Relaxed point defects in PtTeGe (Pca21)

Each is one defect in a periodic cell, named by the atoms that it adds and removes. Nearby atoms may have rearranged, and its site needn't be the most stable one. Unless it was free, the lattice is the bulk crystal's, which may come from another functional.

One interstitial Te atom (Ge16Pt16Te17, charge +4), loosely relaxed in r2SCAN+rVV10:
49
Lattice="6.2676 -6.3147 -6.2537 6.2676 6.3147 -6.2537 6.2676 -6.3147 6.2537" pbc="T T T"
Pt 12.634 -1.723 -9.454
Te 10.169 -0.851 -8.8
Ge 10.243 -3.917 -7.2
Ge 13.331 -2.439 -7.15
Ge 10.142 2.328 -7.139
Pt 9.382 -1.64 -6.48
Pt 12.455 -4.627 -6.305
Te 8.704 -5.622 -5.611
Te 14.933 -5.462 -5.585
Te 11.805 -0.894 -5.604
Te 8.672 0.821 -5.554
Te 8.135 -2.865 -4.693
Ge 5.363 -3.938 -3.972
Ge 11.773 -3.904 -3.997
Ge 14.886 -2.471 -4.037
Ge 5.521 2.386 -4.001
Ge 8.595 3.871 -4.049
Pt 12.595 -7.992 -3.239
Pt 15.712 -4.678 -3.187
Pt 12.677 -1.723 -3.199
Pt 3.25 1.678 -3.201
Pt 9.5 1.724 -3.169
Pt 9.505 -4.661 -3.086
Pt 6.266 -1.679 -3.107
Te 10.119 -7.197 -2.471
Te 13.269 -5.467 -2.462
Te 3.834 -0.889 -2.482
Te 6.973 -5.517 -2.448
Te 7.025 0.855 -2.433
Te 10.446 -0.592 -2.326
Ge 8.714 -2.424 -2.209
Ge 13.257 -8.687 -1.033
Ge 10.183 -10.184 -0.857
Ge 13.376 -2.467 -0.91
Ge 10.293 -3.993 -0.702
Ge 6.726 -2.492 -0.732
Pt 9.302 -8 -0.057
Pt 3.08 -1.77 -0.09
Pt 12.442 -10.913 -0.047
Pt 6.136 -4.706 -0.024
Pt 12.52 -4.659 -0.034
Pt 9.376 -1.688 0.032
Te 11.775 -7.165 0.645
Te 8.631 -5.492 0.68
Te 11.865 -0.865 0.657
Te 5.487 -0.788 0.7
Ge 5.479 -3.906 2.244
Ge 8.608 -2.445 2.266
Te 7.071 -5.441 3.814

Pt in place of one Ge atom (Ge15Pt17Te16, charge +2), loosely relaxed in r2SCAN+rVV10:
48
Lattice="6.2676 -6.3147 -6.2537 6.2676 6.3147 -6.2537 6.2676 -6.3147 6.2537" pbc="T T T"
Pt 12.629 -1.702 -9.373
Pt 9.495 1.694 -9.365
Te 10.171 -0.843 -8.706
Ge 10.204 -3.877 -7.101
Ge 7.083 -2.394 -7.063
Ge 13.333 -2.425 -7.058
Pt 9.367 -1.64 -6.36
Pt 12.449 -4.61 -6.242
Te 14.934 -5.478 -5.53
Te 8.684 -5.408 -5.523
Te 11.802 -0.837 -5.549
Te 8.663 0.86 -5.536
Pt 8.604 -2.444 -3.963
Ge 8.602 3.917 -3.952
Ge 5.488 -3.873 -3.918
Ge 11.778 -3.918 -3.939
Ge 14.879 -2.433 -3.937
Ge 5.478 2.42 -3.935
Pt 12.624 -8.006 -3.115
Pt 12.612 -1.716 -3.115
Pt 6.28 -1.641 -3.059
Pt 3.216 1.699 -3.125
Pt 9.497 1.705 -3.126
Pt 9.55 -4.689 -3.049
Te 10.058 -0.976 -2.452
Te 10.147 -7.188 -2.394
Te 7.003 -5.48 -2.386
Te 13.289 -5.465 -2.384
Te 3.842 -0.841 -2.403
Te 6.999 0.873 -2.379
Ge 10.217 -10.211 -0.803
Ge 3.93 -3.894 -0.801
Ge 10.218 -3.914 -0.764
Ge 7.019 -2.425 -0.777
Ge 13.331 -2.43 -0.807
Pt 12.467 -10.908 0.033
Pt 9.308 -8.007 0.008
Pt 6.17 -4.627 0.018
Pt 12.458 -4.621 0.024
Pt 3.047 -1.688 0.006
Pt 9.286 -1.721 0.008
Te 11.784 -7.149 0.727
Te 8.647 -5.463 0.731
Te 5.513 -0.831 0.743
Te 11.767 -0.837 0.701
Ge 5.476 -3.894 2.318
Ge 8.594 -2.435 2.304
Te 6.997 -5.453 3.875

Pt in place of one Ge atom (Ge15Pt17Te16, charge -2), loosely relaxed in r2SCAN+rVV10:
48
Lattice="6.2676 -6.3147 -6.2537 6.2676 6.3147 -6.2537 6.2676 -6.3147 6.2537" pbc="T T T"
Pt 12.63 -1.707 -9.387
Pt 9.479 1.703 -9.384
Te 10.175 -0.837 -8.729
Ge 10.179 -3.852 -7.094
Ge 16.435 -3.935 -7.091
Ge 13.306 -2.418 -7.066
Ge 7.072 -2.407 -7.047
Pt 9.336 -1.621 -6.381
Pt 12.42 -4.611 -6.255
Te 14.907 -5.492 -5.54
Te 8.63 -5.319 -5.456
Te 11.783 -0.84 -5.528
Te 8.66 0.843 -5.543
Pt 8.648 -2.649 -4.045
Ge 5.484 -3.881 -3.94
Ge 11.707 -3.921 -3.923
Ge 14.869 -2.418 -3.92
Ge 5.476 2.419 -3.94
Ge 8.608 3.867 -3.931
Pt 12.632 -8.057 -3.115
Pt 6.24 -1.684 -3.094
Pt 12.609 -1.712 -3.115
Pt 3.199 1.706 -3.119
Pt 9.474 1.672 -3.13
Pt 9.55 -4.828 -2.966
Te 10.018 -1.001 -2.539
Te 10.175 -7.282 -2.368
Te 6.995 -5.488 -2.395
Te 13.276 -5.486 -2.387
Te 6.977 0.833 -2.401
Te 3.818 -0.812 -2.347
Ge 3.909 -3.892 -0.814
Ge 10.192 -3.941 -0.775
Ge 7.01 -2.42 -0.837
Ge 13.306 -2.427 -0.813
Pt 12.418 -10.92 0.011
Pt 9.3 -8.059 0.016
Pt 6.166 -4.623 0.002
Pt 12.441 -4.631 0.024
Pt 3.007 -1.696 0.018
Pt 9.282 -1.734 -0.033
Te 11.769 -7.176 0.739
Te 8.635 -5.488 0.745
Te 5.476 -0.835 0.748
Te 11.743 -0.845 0.681
Ge 5.462 -3.926 2.308
Ge 8.604 -2.423 2.274
Te 6.981 -5.472 3.855

Pt in place of one Ge atom (Ge15Pt17Te16, charge +1, atomic moments summing to 0.8 μB), loosely relaxed in r2SCAN+rVV10:
48
Lattice="6.2676 -6.3147 -6.2537 6.2676 6.3147 -6.2537 6.2676 -6.3147 6.2537" pbc="T T T"
Pt 12.632 -1.701 -9.379
Pt 9.497 1.697 -9.368
Te 10.17 -0.84 -8.711
Ge 10.205 -3.882 -7.096
Ge 7.093 -2.4 -7.062
Ge 13.336 -2.423 -7.064
Pt 9.389 -1.654 -6.351
Pt 12.449 -4.611 -6.243
Te 14.933 -5.475 -5.53
Te 8.673 -5.401 -5.513
Te 5.527 -0.85 -5.513
Te 11.814 -0.84 -5.547
Te 8.675 0.853 -5.53
Pt 8.586 -2.426 -3.961
Ge 5.494 -3.88 -3.922
Ge 11.77 -3.909 -3.938
Ge 14.89 -2.425 -3.929
Ge 5.478 2.414 -3.927
Ge 8.605 3.912 -3.945
Pt 12.632 -8.006 -3.118
Pt 12.629 -1.713 -3.121
Pt 3.206 1.707 -3.122
Pt 9.498 1.713 -3.12
Pt 9.54 -4.681 -3.047
Pt 6.239 -1.666 -3.041
Te 10.09 -0.962 -2.469
Te 10.151 -7.181 -2.395
Te 7.003 -5.485 -2.385
Te 13.287 -5.464 -2.383
Te 3.82 -0.817 -2.376
Te 7 0.852 -2.38
Ge 10.21 -10.209 -0.808
Ge 3.929 -3.889 -0.803
Ge 10.219 -3.91 -0.768
Ge 7.023 -2.429 -0.796
Ge 13.325 -2.432 -0.814
Pt 12.455 -10.915 0.03
Pt 9.314 -8.006 0.009
Pt 6.176 -4.625 0.019
Pt 12.46 -4.626 0.03
Pt 3.029 -1.686 0.011
Pt 9.287 -1.714 -0.006
Te 8.655 -5.464 0.735
Te 5.508 -0.836 0.732
Te 11.757 -0.847 0.69
Ge 5.477 -3.893 2.318
Ge 8.602 -2.426 2.291
Te 6.985 -5.457 3.868

Pt in place of one Ge atom (Ge15Pt17Te16, charge -1, atomic moments summing to 0.8 μB), loosely relaxed in r2SCAN+rVV10:
48
Lattice="6.2676 -6.3147 -6.2537 6.2676 6.3147 -6.2537 6.2676 -6.3147 6.2537" pbc="T T T"
Pt 12.627 -1.717 -9.376
Pt 9.481 1.695 -9.376
Te 10.165 -0.844 -8.718
Ge 10.187 -3.889 -7.098
Ge 7.081 -2.411 -7.054
Ge 13.323 -2.433 -7.064
Pt 9.375 -1.67 -6.355
Pt 12.431 -4.628 -6.259
Te 14.915 -5.49 -5.538
Te 8.648 -5.393 -5.492
Te 11.802 -0.85 -5.543
Te 8.671 0.835 -5.543
Pt 8.535 -2.505 -3.986
Ge 5.484 -3.881 -3.929
Ge 11.737 -3.925 -3.946
Ge 14.869 -2.425 -3.92
Ge 5.467 2.408 -3.939
Ge 8.604 3.879 -3.931
Pt 12.623 -8.044 -3.116
Pt 6.177 -1.67 -3.052
Pt 12.605 -1.724 -3.12
Pt 3.189 1.7 -3.126
Pt 9.476 1.681 -3.131
Pt 9.55 -4.748 -3.045
Te 10.04 -0.991 -2.513
Te 10.161 -7.235 -2.379
Te 7.005 -5.494 -2.398
Te 13.275 -5.484 -2.392
Te 6.973 0.829 -2.401
Te 3.786 -0.81 -2.348
Ge 10.183 -10.239 -0.83
Ge 3.913 -3.893 -0.81
Ge 10.202 -3.934 -0.799
Ge 7.017 -2.433 -0.836
Ge 13.301 -2.437 -0.814
Pt 12.432 -10.924 0.024
Pt 9.307 -8.048 0.015
Pt 6.171 -4.628 0.004
Pt 12.444 -4.641 0.021
Pt 2.998 -1.699 0.019
Pt 9.285 -1.735 -0.021
Te 11.782 -7.181 0.745
Te 8.648 -5.481 0.729
Te 5.489 -0.856 0.73
Te 11.742 -0.85 0.692
Ge 5.46 -3.92 2.307
Ge 8.594 -2.43 2.281
Te 6.97 -5.472 3.855

Te in place of one Pt atom (Ge16Pt15Te17, charge +2), relaxed in r2SCAN+rVV10:
48
Lattice="6.2676 -6.3147 -6.2537 6.2676 6.3147 -6.2537 6.2676 -6.3147 6.2537" pbc="T T T"
Pt 12.603 -1.697 -9.412
Pt 9.516 1.689 -9.38
Te 10.139 -0.871 -8.657
Ge 9.848 -3.857 -7.157
Ge 13.406 -2.152 -7.157
Te 12.304 -4.4 -6.193
Pt 9.286 -1.688 -6.227
Te 8.64 -5.506 -5.5
Te 15.056 -5.541 -5.491
Te 11.791 -0.848 -5.517
Te 8.672 0.853 -5.548
Ge 5.473 -3.906 -3.98
Ge 8.607 3.877 -3.958
Ge 8.599 -2.435 -3.935
Ge 14.91 -2.422 -3.931
Ge 5.472 2.385 -3.93
Ge 11.675 -3.843 -3.627
Pt 3.183 1.656 -3.153
Pt 12.631 -8.061 -3.11
Pt 9.45 -4.642 -3.078
Pt 6.352 -1.725 -3.146
Pt 12.637 -1.682 -3.078
Pt 9.499 1.686 -3.138
Te 7.069 0.778 -2.48
Te 10.139 -7.183 -2.4
Te 6.977 -5.459 -2.415
Te 13.308 -5.505 -2.405
Te 3.885 -0.86 -2.39
Te 10.142 -0.863 -2.399
Ge 10.189 -10.222 -0.826
Ge 13.291 -8.756 -0.812
Ge 3.929 -3.911 -0.84
Ge 10.175 -3.938 -0.786
Ge 7.059 -2.439 -0.833
Ge 13.318 -2.444 -0.801
Pt 12.447 -10.957 -0.001
Pt 9.347 -8.005 0.015
Pt 6.18 -4.633 -0.01
Pt 12.441 -4.648 0.009
Pt 3.029 -1.739 0.005
Pt 9.322 -1.74 -0.002
Te 11.797 -7.191 0.717
Te 8.654 -5.478 0.719
Te 11.788 -0.876 0.701
Te 5.489 -1.003 0.78
Ge 5.481 -3.923 2.275
Ge 8.609 -2.446 2.299
Te 6.988 -5.474 3.843

Te in place of one Pt atom (Ge16Pt15Te17, charge +1, atomic moments summing to 0.7 μB), relaxed in r2SCAN+rVV10:
48
Lattice="6.2676 -6.3147 -6.2537 6.2676 6.3147 -6.2537 6.2676 -6.3147 6.2537" pbc="T T T"
Pt 12.614 -1.697 -9.418
Pt 9.515 1.681 -9.382
Te 10.139 -0.868 -8.658
Ge 9.826 -3.832 -7.154
Ge 13.391 -2.159 -7.155
Te 12.238 -4.357 -6.205
Pt 9.256 -1.67 -6.229
Te 8.666 0.86 -5.552
Te 8.647 -5.504 -5.5
Te 15.023 -5.541 -5.505
Te 11.785 -0.838 -5.524
Ge 5.472 -3.909 -3.971
Ge 8.616 3.871 -3.963
Ge 8.598 -2.429 -3.932
Ge 14.912 -2.427 -3.931
Ge 5.49 2.375 -3.927
Ge 11.663 -3.833 -3.641
Pt 3.19 1.664 -3.153
Pt 9.506 1.684 -3.152
Pt 12.634 -8.077 -3.107
Pt 9.449 -4.64 -3.071
Pt 6.354 -1.727 -3.143
Pt 12.636 -1.682 -3.082
Te 7.09 0.76 -2.47
Te 10.143 -7.19 -2.402
Te 6.98 -5.462 -2.411
Te 13.301 -5.506 -2.414
Te 3.892 -0.857 -2.386
Te 10.15 -0.856 -2.398
Ge 10.186 -10.236 -0.822
Ge 13.276 -8.762 -0.81
Ge 3.938 -3.919 -0.838
Ge 10.18 -3.927 -0.782
Ge 7.065 -2.431 -0.82
Ge 13.328 -2.446 -0.807
Pt 12.444 -10.966 0.009
Pt 9.34 -8.007 0.013
Pt 12.441 -4.65 0.003
Pt 6.193 -4.633 -0.008
Pt 3.038 -1.748 0.001
Pt 9.343 -1.734 0.005
Te 11.794 -7.195 0.725
Te 8.662 -5.476 0.721
Te 11.797 -0.885 0.697
Te 5.494 -1.009 0.785
Ge 5.489 -3.93 2.277
Ge 8.615 -2.441 2.294
Te 6.999 -5.485 3.849

Te in place of one Ge atom (Ge35Pt36Te37, charge +2), relaxed in r2SCAN+rVV10:
108
Lattice="12.5353 0 -6.2537 0 6.3147 12.5074 6.2676 -12.6294 0" pbc="T T T"
Te 14.921 -5.444 -5.521
Te 11.78 -0.846 -5.528
Ge 17.975 -10.227 -3.924
Ge 14.869 -8.746 -3.941
Ge 11.749 -3.897 -3.93
Pt 15.751 -10.941 -3.102
Pt 12.633 -8.022 -3.105
Pt 9.505 -4.619 -3.101
Pt 12.623 -1.7 -3.112
Te 13.287 -11.776 -2.399
Te 10.16 -7.198 -2.416
Te 16.4 -7.186 -2.387
Te 13.302 -5.453 -2.398
Te 10.151 -0.875 -2.389
Ge 10.211 -10.227 -0.838
Ge 16.447 -10.219 -0.799
Ge 7.04 -8.721 -0.835
Ge 13.334 -8.741 -0.804
Ge 3.918 -3.896 -0.809
Ge 10.203 -3.877 -0.817
Ge 7.056 -2.415 -0.802
Ge 13.318 -2.41 -0.801
Pt 6.179 -10.911 0.025
Pt 12.451 -10.93 0.016
Pt 9.339 -7.99 -0.048
Pt 15.577 -8.018 0.024
Pt 6.173 -4.602 0.015
Pt 12.448 -4.602 0.014
Pt 3.038 -1.705 0.012
Pt 9.306 -1.696 0.023
Pt 12.434 1.702 0.031
Te 5.499 -7.151 0.714
Te 11.809 -7.154 0.712
Te 8.659 -5.414 0.715
Te 14.923 -5.442 0.73
Te 5.513 -0.852 0.72
Te 11.777 -0.852 0.73
Te 2.395 0.85 0.717
Te 8.653 0.861 0.737
Ge 14.893 -8.736 2.328
Ge 5.479 -3.878 2.314
Ge 11.751 -3.888 2.319
Ge 2.328 -2.417 2.307
Ge 8.614 -2.407 2.324
Ge 14.877 -2.416 2.324
Ge 5.536 2.379 2.339
Ge 11.747 2.418 2.337
Te 8.64 -8.7 2.355
Pt 12.635 -8.027 3.145
Pt 3.242 -4.599 3.146
Pt 9.497 -4.612 3.145
Pt 15.771 -4.613 3.146
Pt 6.363 -1.687 3.142
Pt 12.627 -1.699 3.145
Pt 6.286 -7.988 3.171
Pt 3.257 1.637 3.183
Pt 9.504 1.697 3.152
Te 13.301 -5.449 3.848
Te 16.421 -7.183 3.871
Te 7.006 -5.428 3.865
Te 3.882 -0.876 3.857
Te 10.16 -0.869 3.866
Te 0.744 0.844 3.869
Te 7.051 0.845 3.879
Te 13.292 0.857 3.861
Te 10.248 -7.105 3.955
Ge 16.454 -3.892 5.448
Ge 7.005 -8.721 5.51
Ge 3.919 -3.882 5.454
Ge 10.185 -3.881 5.455
Ge 7.05 -2.411 5.454
Ge 13.317 -2.419 5.455
Ge 3.928 2.398 5.499
Ge 10.193 2.421 5.452
Ge 7.064 3.885 5.464
Ge 13.318 3.896 5.452
Pt 9.291 -8.021 6.278
Pt 6.17 -4.601 6.279
Pt 12.439 -4.612 6.267
Pt 3.034 -1.686 6.278
Pt 9.302 -1.697 6.278
Pt 15.569 -1.7 6.276
Pt 6.182 1.696 6.285
Pt 12.444 1.705 6.275
Pt 9.307 4.613 6.278
Te 11.781 -7.173 6.987
Te 5.494 -7.145 7.005
Te 14.917 -5.45 6.982
Te 8.649 -5.449 6.984
Te 5.51 -0.851 6.98
Te 11.78 -0.85 6.984
Te 2.373 0.858 7.001
Te 8.66 0.867 6.99
Ge 5.477 -3.892 8.582
Ge 11.747 -3.903 8.572
Ge 8.595 -2.429 8.564
Ge 5.479 2.413 8.588
Ge 2.335 3.893 8.587
Ge 8.611 3.892 8.578
Pt 9.497 -4.623 9.391
Pt 6.351 -1.693 9.389
Pt 3.229 1.698 9.403
Pt 0.088 4.618 9.404
Pt 6.36 4.609 9.401
Te 7.023 -5.452 10.116
Te 3.882 -0.867 10.116
Te 7.027 0.862 10.11
Te 3.888 5.44 10.11

Ge in place of one Te atom (Ge37Pt36Te35, charge -2), relaxed in r2SCAN+rVV10:
108
Lattice="12.5353 0 -6.2537 0 6.3147 12.5074 6.2676 -12.6294 0" pbc="T T T"
Te 14.921 -5.448 -5.525
Te 11.773 -0.863 -5.529
Ge 18.029 -10.202 -3.93
Ge 14.884 -8.73 -3.923
Ge 11.745 -3.896 -3.928
Pt 15.774 -10.927 -3.107
Pt 12.631 -8.014 -3.104
Pt 9.498 -4.615 -3.11
Pt 12.628 -1.703 -3.107
Te 13.293 -11.764 -2.389
Te 10.158 -7.181 -2.389
Te 16.424 -7.179 -2.392
Te 13.291 -5.451 -2.395
Te 10.155 -0.87 -2.393
Ge 10.178 -10.203 -0.797
Ge 16.459 -10.202 -0.804
Ge 7.062 -8.742 -0.789
Ge 13.307 -8.72 -0.777
Ge 3.92 -3.89 -0.806
Ge 10.177 -3.896 -0.796
Ge 7.05 -2.42 -0.793
Ge 13.316 -2.418 -0.794
Pt 6.167 -10.93 0.017
Pt 12.43 -10.917 0.034
Pt 9.3 -8.024 0.033
Pt 15.575 -8.016 0.027
Pt 6.175 -4.613 0.026
Pt 12.435 -4.613 0.026
Pt 3.034 -1.698 0.032
Pt 9.298 -1.7 0.029
Pt 12.449 1.715 0.019
Te 5.516 -7.173 0.724
Te 14.919 -5.452 0.733
Te 5.51 -0.854 0.737
Te 11.776 -0.852 0.732
Te 2.378 0.876 0.738
Te 8.65 0.872 0.731
Te 11.756 -7.164 0.764
Te 8.665 -5.471 0.752
Ge 14.839 -8.723 2.324
Ge 5.496 -3.907 2.341
Ge 11.731 -3.929 2.342
Ge 8.612 -2.461 2.33
Ge 2.349 -2.417 2.334
Ge 14.875 -2.424 2.324
Ge 11.747 2.422 2.326
Ge 5.451 2.459 2.342
Ge 8.717 -8.624 2.432
Pt 6.364 -8.016 3.136
Pt 3.235 -4.619 3.148
Pt 15.758 -4.624 3.149
Pt 6.363 -1.703 3.149
Pt 12.622 -1.717 3.146
Pt 3.225 1.699 3.143
Pt 9.499 1.705 3.143
Pt 12.557 -7.985 3.171
Pt 9.518 -4.692 3.17
Te 7.013 0.872 3.849
Ge 10.165 -7.169 3.87
Te 16.414 -7.189 3.857
Te 7.052 -5.481 3.863
Te 13.269 -5.475 3.862
Te 3.887 -0.871 3.868
Te 10.148 -0.882 3.859
Te 0.755 0.864 3.856
Te 13.29 0.855 3.852
Ge 7.092 -8.724 5.422
Ge 10.194 -3.938 5.435
Ge 16.449 -3.899 5.445
Ge 10.179 2.415 5.441
Ge 3.937 2.475 5.401
Ge 7.015 3.913 5.439
Ge 3.921 -3.896 5.451
Ge 7.054 -2.427 5.453
Ge 13.319 -2.425 5.454
Ge 13.321 3.893 5.453
Pt 9.335 -7.988 6.206
Pt 6.175 -4.619 6.276
Pt 12.447 -4.613 6.284
Pt 3.036 -1.7 6.278
Pt 9.311 -1.723 6.268
Pt 15.572 -1.705 6.276
Pt 6.17 1.715 6.272
Pt 12.436 1.701 6.273
Pt 9.291 4.607 6.272
Te 5.523 -7.186 6.971
Te 11.76 -7.16 6.96
Te 8.657 -5.464 6.972
Te 14.923 -5.453 6.985
Te 5.514 -0.856 6.984
Te 11.78 -0.863 6.979
Te 2.403 0.892 6.969
Te 8.648 0.858 6.981
Ge 2.345 3.907 8.543
Ge 5.477 -3.902 8.583
Ge 11.748 -3.894 8.588
Ge 8.617 -2.419 8.579
Ge 5.474 2.426 8.578
Ge 8.603 3.898 8.578
Pt 9.502 -4.617 9.402
Pt 6.364 -1.709 9.405
Pt 3.231 1.707 9.404
Pt 0.098 4.609 9.406
Pt 6.354 4.619 9.401
Te 7.025 -5.46 10.108
Te 3.89 -0.877 10.116
Te 7.026 0.863 10.11
Te 3.884 5.442 10.119
